Relaxed crystal structures

La5Tl3I (P63/mcm), relaxed in PBE:
{"group": "P6_3/mcm", "cell": {"a": 9.867, "c": 7.155}, "sites": [["La", "4d", "1/3", "2/3", 0], ["La", "6g", 0.2756, 0, 0.25], ["Tl", "6g", 0.6134, 0, 0.25], ["I", "2b", 0, 0, 0]]}

La4Pb2I (I-42d), relaxed in PBE:
{"group": "I-42d", "cell": {"a": 9.804, "c": 9.958}, "sites": [["La", "16e", 0.0764, 0.3185, 0.9418], ["Pb", "8d", 0.3739, 0.25, 0.125], ["I", "4a", 0, 0, 0]]}
